Relaxed structures: P-3m1 Ba5Nb4O15(0001) on P63mc GaN(11-20)

2 cells of Ba5Nb4O15(0001) on 2 of GaN(11-20), with [11-20] along [1-100]; the film is strained by +3.4% and −4.8% in the plane and +1.0% along its normal. The learned potential PET-MAD placed the film on the substrate, for up to three pairs of terminations. DFT then relaxed up to 6 Å on each side of the interface, with the rest of the substrate held and the rest of the film rigid, and the same atoms of each slab alone.

The interface (20 Ba, 48 Ga, 48 N, 16 Nb and 60 O atoms), relaxed in r2SCAN+rVV10:
192
Lattice="0 5.512 0 -10.3655 0 0 0 0 56" pbc="T T F"
N -7.115 0.934 7.26
N -1.933 0.934 7.26
N -9.708 4.575 7.261
N -4.525 4.575 7.261
Ga -5.309 0.725 7.489
Ga -0.126 0.725 7.489
Ga -7.901 4.783 7.487
Ga -2.718 4.783 7.487
N -9.723 1.835 8.847
N -4.54 1.835 8.847
Ga -7.774 1.857 8.809
Ga -2.591 1.857 8.809
N -7.133 3.675 8.847
Ga -5.184 3.653 8.808
N -1.95 3.675 8.847
Ga -0.002 3.653 8.808
N -7.143 0.927 10.437
N -1.96 0.927 10.437
N -9.734 4.583 10.436
N -4.551 4.583 10.436
Ga -5.188 0.911 10.464
Ga -0.005 0.911 10.464
Ga -7.779 4.6 10.464
Ga -2.597 4.6 10.464
N -9.727 1.837 12.031
Ga -7.774 1.837 12.031
N -4.544 1.837 12.031
Ga -2.592 1.837 12.031
N -7.135 3.675 12.031
Ga -5.183 3.675 12.031
N -1.953 3.675 12.031
Ga 0 3.675 12.031
N -7.135 0.919 13.623
Ga -5.183 0.919 13.623
N -1.953 0.919 13.623
Ga 0 0.919 13.623
N -9.727 4.593 13.623
Ga -7.774 4.593 13.623
N -4.544 4.593 13.623
Ga -2.592 4.593 13.623
N -9.727 1.837 15.214
Ga -7.774 1.837 15.214
N -4.544 1.837 15.214
Ga -2.592 1.837 15.214
N -7.135 3.675 15.214
Ga -5.183 3.675 15.214
N -1.953 3.675 15.214
Ga 0 3.675 15.214
N -7.135 0.919 16.805
Ga -5.183 0.919 16.805
N -1.953 0.919 16.805
Ga 0 0.919 16.805
N -9.727 4.593 16.805
Ga -7.774 4.593 16.805
N -4.544 4.593 16.805
Ga -2.592 4.593 16.805
N -9.727 1.837 18.396
Ga -7.774 1.837 18.396
N -4.544 1.837 18.396
Ga -2.592 1.837 18.396
N -7.135 3.675 18.396
Ga -5.183 3.675 18.396
N -1.953 3.675 18.396
Ga 0 3.675 18.396
N -7.122 0.892 19.94
Ga -5.171 0.914 19.99
N -1.951 0.922 19.979
Ga -0.001 0.915 19.987
N -9.729 4.589 20.006
Ga -7.776 4.579 19.985
N -4.549 4.584 20.012
Ga -2.597 4.598 19.98
Ga -7.777 1.822 21.466
Ga -2.595 1.873 21.529
N -9.729 1.829 21.573
N -4.539 1.832 21.574
Ga -10.363 3.678 21.62
N -7.145 3.652 21.566
Ga -5.187 3.671 21.634
N -1.955 3.709 21.571
N -7.085 0.841 23.033
Ga -5.146 0.908 23.217
Ga -0.01 0.912 23.215
N -1.95 0.976 23.162
Ga -7.783 4.574 23.194
Ga -2.608 4.669 23.154
N -9.734 4.597 23.252
N -4.556 4.579 23.273
Ga -7.917 1.985 24.215
Ga -2.739 2.169 24.444
N -4.504 1.838 24.748
N -9.671 1.854 24.713
N -7.161 3.593 24.719
N -1.936 3.802 24.712
Ga -0.071 3.583 24.822
Ga -5.287 3.568 24.884
O -5.124 4.248 26.779
Ba -2.627 5.327 26.834
O -0.047 3.778 26.92
Ba -7.945 2.561 27.154
O -2.561 2.515 27.377
O -7.717 5.341 27.407
O -0.206 1.037 27.539
O -5.479 1.446 27.549
Nb -0.905 2.59 28.125
Nb -6.034 5.331 28.064
Ba -4.255 2.581 29.454
Ba -9.447 5.343 29.473
O -4.109 5.314 29.531
O -9.306 2.628 29.586
O -6.739 3.881 29.555
O -1.586 4.025 29.577
O -6.904 1.108 29.749
O -1.698 1.302 29.755
Nb -7.668 2.568 30.676
Nb -2.505 5.36 30.656
O -8.542 1.212 31.919
O -3.363 1.211 31.916
O -5.953 2.587 31.915
Ba -0.767 2.587 31.917
O -8.546 3.967 31.916
O -3.359 3.968 31.919
Ba -5.949 5.343 31.917
O -0.771 5.343 31.915
Nb -4.219 2.587 33.166
Nb -9.401 5.343 33.166
O -10.273 1.22 34.187
O -5.087 1.204 34.192
O -2.584 2.585 34.211
O -10.27 3.96 34.192
O -5.09 3.976 34.187
O -7.766 5.341 34.211
Ba -7.679 2.588 34.393
Ba -2.496 5.344 34.393
Nb -0.734 2.588 35.68
Nb -5.917 5.344 35.68
O -6.776 1.226 36.51
O -1.582 1.197 36.516
O -9.457 2.576 36.531
O -6.765 3.953 36.516
O -1.593 3.982 36.51
O -4.274 5.332 36.531
Ba -4.21 2.587 37.024
Ba -9.393 5.343 37.024
Ba -7.688 2.583 38.679
Ba -2.505 5.339 38.679
O -10.303 1.192 39.192
O -5.139 1.224 39.187
O -2.444 2.59 39.175
O -5.121 3.948 39.192
O -10.322 3.98 39.187
O -7.627 5.346 39.175
Nb -0.798 2.583 40.023
Nb -5.981 5.339 40.023
Ba -4.219 2.585 41.31
Ba -9.402 5.341 41.31
O -6.813 1.2 41.515
O -1.629 1.219 41.515
O -9.317 2.586 41.488
O -6.812 3.975 41.515
O -1.63 3.956 41.515
O -4.135 5.342 41.488
Nb -7.679 2.585 42.536
Nb -2.496 5.341 42.536
O -8.542 1.212 43.788
O -3.363 1.211 43.785
O -5.953 2.587 43.784
Ba -0.767 2.587 43.786
O -8.546 3.967 43.785
O -3.359 3.968 43.788
Ba -5.949 5.343 43.786
O -0.771 5.343 43.784
Nb -4.195 2.587 45.034
Nb -9.378 5.343 45.034
O -10.241 1.225 46.062
O -5.058 1.195 46.06
O -2.612 2.588 46.111
O -10.24 3.951 46.06
O -5.059 3.981 46.062
O -7.795 5.344 46.111
Ba -7.574 2.588 46.316
Ba -2.391 5.344 46.316
Nb -0.586 2.588 47.598
Nb -5.769 5.345 47.598
O -6.697 1.199 48.378
O -1.525 1.229 48.377
O -6.708 3.985 48.377
O -1.514 3.955 48.378
O -9.343 2.583 48.477
O -4.16 5.339 48.477
Ba -3.825 2.589 48.743
Ba -9.008 5.345 48.743

The strained slab of P-3m1 Ba5Nb4O15(0001) alone (20 Ba, 16 Nb and 60 O atoms), relaxed in r2SCAN+rVV10:
96
Lattice="0 5.512 0 -10.3655 0 0 0 0 35.84" pbc="T T F"
Ba -7.875 2.522 7.083
Ba -2.701 5.278 7.082
O -2.52 2.426 7.344
O -7.703 5.182 7.345
O -10.204 1.342 7.358
O -5.437 1.341 7.423
O -5.028 4.089 7.361
O -0.264 4.106 7.425
Nb -0.894 2.574 8.195
Nb -6.077 5.327 8.197
Ba -4.296 2.586 9.471
Ba -9.479 5.343 9.469
O -6.895 1.145 9.743
O -1.602 1.169 9.699
O -9.294 2.627 9.661
O -6.785 3.927 9.701
O -1.712 3.899 9.745
O -4.112 5.381 9.661
Nb -7.696 2.576 10.752
Nb -2.513 5.332 10.752
O -8.541 1.206 11.993
O -3.362 1.205 11.99
O -5.953 2.581 11.989
Ba -0.766 2.581 11.992
O -8.545 3.961 11.99
O -3.358 3.962 11.993
Ba -5.949 5.337 11.992
O -0.77 5.337 11.989
Nb -4.218 2.581 13.24
Nb -9.401 5.337 13.24
O -10.272 1.214 14.261
O -5.087 1.197 14.266
O -2.583 2.579 14.285
O -10.269 3.953 14.266
O -5.089 3.97 14.261
O -7.766 5.335 14.285
Ba -7.678 2.581 14.467
Ba -2.496 5.338 14.467
Nb -0.734 2.582 15.754
Nb -5.916 5.338 15.754
O -6.775 1.219 16.584
O -1.582 1.19 16.591
O -9.456 2.57 16.605
O -6.765 3.946 16.591
O -1.593 3.975 16.584
O -4.273 5.326 16.605
Ba -4.209 2.581 17.099
Ba -9.392 5.337 17.099
Ba -7.687 2.577 18.753
Ba -2.505 5.333 18.753
O -2.444 2.583 19.249
O -7.626 5.339 19.249
O -10.303 1.186 19.267
O -5.139 1.217 19.261
O -5.12 3.942 19.267
O -10.322 3.973 19.261
Nb -0.798 2.577 20.097
Nb -5.98 5.333 20.097
Ba -4.219 2.579 21.385
Ba -9.402 5.335 21.385
O -6.813 1.193 21.589
O -1.629 1.213 21.589
O -9.317 2.58 21.562
O -1.63 3.949 21.589
O -6.812 3.969 21.589
O -4.134 5.336 21.562
Nb -7.679 2.579 22.61
Nb -2.496 5.335 22.61
O -8.541 1.206 23.862
O -3.362 1.205 23.859
O -5.953 2.581 23.858
Ba -0.766 2.581 23.86
O -8.545 3.961 23.859
O -3.358 3.962 23.862
Ba -5.949 5.337 23.86
O -0.77 5.337 23.858
Nb -4.194 2.581 25.109
Nb -9.377 5.337 25.109
O -10.241 1.218 26.136
O -5.057 1.188 26.134
O -10.24 3.944 26.134
O -5.058 3.974 26.136
O -2.611 2.582 26.185
O -7.794 5.338 26.185
Ba -7.573 2.582 26.39
Ba -2.39 5.338 26.39
Nb -0.586 2.582 27.672
Nb -5.769 5.338 27.672
O -6.697 1.193 28.452
O -1.525 1.223 28.451
O -1.514 3.949 28.452
O -6.708 3.979 28.451
O -9.342 2.577 28.551
O -4.159 5.333 28.551
Ba -3.824 2.583 28.817
Ba -9.007 5.338 28.817
